Relaxed surfaces of InGaPt (F-43m)

Miller indices refer to the conventional cell with roughly a = 6.2 Å. A slab's termination, or an adsorbate's site, needn't be the most stable one. Unless it was free, the lattice is the bulk crystal's, which may come from another functional.

A (111) slab (4 Ga, 4 In and 4 Pt atoms), relaxed in r2SCAN with the first 6 atoms held:
12
Lattice="4.3783 0 0 -2.1892 3.7917 0 0 0 26.8521" pbc="T T F"
Ga 2.189 1.264 10.745
Pt 0 0 11.639
In 0 2.528 12.532
Ga 0 0 14.32
Pt 0 2.528 15.214
In 2.189 1.264 16.107
Ga 0 2.528 7.396
Pt 2.189 1.264 8.054
In 0 0 8.963
Ga 0 2.528 17.91
Pt 2.189 1.264 18.771
In 0 0 19.765

A (110) slab (7 Ga, 7 In and 7 Pt atoms), relaxed in r2SCAN:
21
Lattice="4.3783 0 0 0 6.1919 0 0 0 27.475" pbc="T T F"
In 0 6.139 6.927
Pt 2.189 1.554 7.312
Ga 0 2.923 7.358
Ga 2.189 0.049 9.342
Pt 0 4.728 9.254
In 2.189 3.177 9.443
In 0 6.176 11.53
Pt 2.189 1.55 11.557
Ga 0 3.103 11.564
Ga 2.189 0.004 13.737
In 2.189 3.11 13.737
Pt 0 4.649 13.737
Pt 2.189 1.55 15.918
Ga 0 3.103 15.911
In 0 6.176 15.945
In 2.189 3.177 18.032
Ga 2.189 0.049 18.133
Pt 0 4.728 18.221
Ga 0 2.923 20.117
Pt 2.189 1.554 20.163
In 0 6.139 20.548

A (331) slab (10 Ga, 10 In and 10 Pt atoms), relaxed in r2SCAN with the first 12 atoms held:
30
Lattice="4.3783 0 0 2.1892 9.5423 0 0 0 27.8349" pbc="T T F"
Ga 4.378 4.018 11.432
Pt 2.189 2.511 11.787
In 4.378 1.004 12.142
Ga 2.189 7.533 12.852
Pt 4.378 6.027 13.207
In 2.189 4.52 13.562
Ga 2.189 1.507 14.273
Pt 0 0 14.628
In 4.378 8.036 14.983
Ga 4.378 5.022 15.693
Pt 2.189 3.516 16.048
In 4.378 2.009 16.403
Ga 4.386 2.619 7.629
Pt 2.197 1.301 7.742
In 2.198 9.15 7.65
Ga 2.191 6.404 8.62
Pt 4.388 4.977 8.907
In 2.199 3.505 9.317
Ga 2.189 0.431 10.074
Pt 2.192 8.536 10.377
In 4.382 6.988 10.692
Ga 2.184 8.629 17.145
Pt 4.375 7.174 17.56
In 2.187 5.618 17.691
Ga 2.185 2.514 18.501
Pt 4.372 1.052 18.902
In 4.373 9.108 19.459
Ga 4.374 5.78 19.769
Pt 2.184 4.475 20.111
In 4.374 2.966 20.799

A (211) slab (10 Ga, 10 In and 10 Pt atoms), relaxed in r2SCAN with the first 9 atoms held:
30
Lattice="4.3783 0 0 0 10.7247 0 0 0 26.9791" pbc="T T F"
Pt 0 0.894 12.226
In 0 3.575 12.226
Ga 0 8.937 12.226
In 2.189 0 13.49
Ga 2.189 5.362 13.49
Pt 2.189 8.044 13.49
Ga 0 1.787 14.753
Pt 0 4.469 14.753
In 0 7.15 14.753
Ga 0 1.051 7.059
Pt 2.189 0.834 8.197
In 2.189 3.514 8.38
Ga 2.189 9.018 8.652
In 0 0.06 9.73
Pt 0 8.073 9.709
Ga 0 5.481 9.766
Pt 2.189 4.442 10.897
Ga 2.189 1.775 10.954
In 2.189 7.132 10.971
In 2.189 3.558 16.02
Ga 2.189 8.97 16.003
Pt 2.189 0.86 16.054
Ga 0 5.429 17.198
Pt 0 8.045 17.239
In 0 10.696 17.463
Ga 2.189 2.017 18.529
Pt 2.189 4.679 18.46
In 2.189 7.353 18.667
Pt 0 1.488 19.592
In 0 4.099 19.931
